Relaxed crystal structures

Cu2Si (P-62m), relaxed in r2SCAN:
{"group": "P-62m", "cell": {"a": 6.891, "c": 2.636}, "sites": [["Cu", "3f", 0.3697, 0, 0], ["Cu", "3g", 0.7018, 0, 0.5], ["Si", "1a", 0, 0, 0], ["Si", "2d", "1/3", "2/3", 0.5]]}

Pr2Cu2Cd (C2/m), relaxed in r2SCAN:
{"group": "C2/m", "cell": {"a": 8.503, "b": 7.556, "c": 7.602, "beta": 106.26}, "sites": [["Pr", "4i", 0.1804, 0, 0.7346], ["Pr", "4i", 0.3121, 0, 0.2629], ["Cu", "8j", 0.1019, 0.2544, 0.4076], ["Cd", "4g", 0, 0.2586, 0]]}

Sr3Cu8Sn4 (P63mc), relaxed in r2SCAN:
{"group": "P6_3mc", "cell": {"a": 9.299, "c": 7.86}, "sites": [["Sr", "6c", 0.4751, 0.5249, 0], ["Cu", "2a", 0, 0, 0.2273], ["Cu", "2b", "1/3", "2/3", 0.3346], ["Cu", "6c", 0.0968, 0.9032, 0.98], ["Cu", "6c", 0.1593, 0.8407, 0.6748], ["Sn", "2b", "1/3", "2/3", 0.6802], ["Sn", "6c", 0.165, 0.835, 0.2959]]}

Sr3Cu8Sn4 (P63mc), relaxed in PBEsol:
{"group": "P6_3mc", "cell": {"a": 9.212, "c": 7.772}, "sites": [["Sr", "6c", 0.474, 0.526, 0], ["Cu", "2a", 0, 0, 0.228], ["Cu", "2b", "1/3", "2/3", 0.3311], ["Cu", "6c", 0.0978, 0.9022, 0.9809], ["Cu", "6c", 0.1603, 0.8397, 0.6745], ["Sn", "2b", "1/3", "2/3", 0.6774], ["Sn", "6c", 0.1659, 0.8341, 0.2982]]}
